Relaxed structures from a DFT study of gaseous SiMe2(SMe); name: (methanethiolato)dimethylsilicon

They can include metastable forms and fragments. An ion may have rearranged or come apart. Learned potentials proposed many of the starting structures.

The neutral form of SiMe2(SMe) (3 C, 9 H, 1 S and 1 Si atoms, doublet), relaxed in ωB97X-D3(BJ):
14
pbc="F F F"
Si 0.187 -0.57 0.506
C 0.242 -0.235 2.35
H -0.575 -0.755 2.872
H 1.197 -0.577 2.779
H 0.145 0.846 2.545
C 1.523 0.399 -0.395
H 1.39 1.478 -0.212
H 1.498 0.224 -1.481
H 2.519 0.102 -0.028
C -1.602 -0.201 -1.923
S -1.757 0.017 -0.13
H -2.592 -0.023 -2.363
H -1.285 -1.224 -2.17
H -0.891 0.519 -2.351

The cation of SiMe2(SMe) (3 C, 9 H, 1 S and 1 Si atoms, charge +1, singlet), relaxed in ωB97X-D3(BJ):
14
pbc="F F F"
Si 0.464 0.235 -0.356
C 1.806 0.941 -1.369
H 1.392 1.707 -2.048
H 2.597 1.391 -0.752
H 2.244 0.149 -2
C -1.022 -0.534 -1.093
H -0.893 -0.67 -2.177
H -1.238 -1.508 -0.626
H -1.898 0.118 -0.924
C -0.821 -0.436 2.305
S 0.683 0.359 1.654
H -0.782 -0.284 3.391
H -1.723 0.043 1.906
H -0.81 -1.511 2.089

The anion of SiMe2(SMe) (3 C, 9 H, 1 S and 1 Si atoms, charge -1, singlet), relaxed in ωB97X-D3(BJ):
14
pbc="F F F"
Si 0.501 1.43 -0.428
C -1.399 1.138 -0.154
H -1.944 1.458 -1.062
H -1.772 1.748 0.687
H -1.668 0.082 0.039
C 0.813 -0.044 -1.652
H 1.894 -0.198 -1.813
H 0.371 -1.004 -1.324
H 0.365 0.207 -2.632
C 0.506 -1.078 1.677
S 1.303 0.538 1.469
H 0.931 -1.574 2.564
H -0.58 -0.976 1.825
H 0.679 -1.727 0.804

The neutral form of SiMe(SMe) (2 C, 6 H, 1 S and 1 Si atoms, singlet), relaxed in ωB97X-D3(BJ):
10
pbc="F F F"
Si -0.786 -0.567 -0.581
C -2.215 0.057 0.505
H -2.034 1.001 1.023
H -2.402 -0.714 1.264
H -3.131 0.139 -0.087
C 2.23 -0.028 -0.497
S 0.739 0.505 0.387
H 2.721 0.845 -0.926
H 2.908 -0.513 0.204
H 1.968 -0.726 -1.293

The cation of SiMe(SMe) (2 C, 6 H, 1 S and 1 Si atoms, charge +1, doublet), relaxed in ωB97X-D3(BJ):
10
pbc="F F F"
Si -0.733 -0.39 -0.076
C -2.272 0.21 0.749
H -2.016 1.041 1.413
H -2.733 -0.603 1.315
H -2.979 0.544 -0.017
C 2.25 -0.246 -0.767
S 0.983 0.639 0.212
H 2.619 0.456 -1.512
H 3.042 -0.519 -0.073
H 1.84 -1.132 -1.245

The anion of SiMe(SMe) (2 C, 6 H, 1 S and 1 Si atoms, charge -1, doublet), relaxed in ωB97X-D3(BJ):
10
pbc="F F F"
Si -0.834 -0.018 -0.874
C -2.231 0.113 0.481
H -2.145 1.033 1.072
H -2.21 -0.735 1.177
H -3.212 0.12 -0.009
C 2.233 -0.112 -0.453
S 0.803 0.015 0.647
H 2.259 0.732 -1.147
H 3.15 -0.112 0.142
H 2.188 -1.036 -1.036
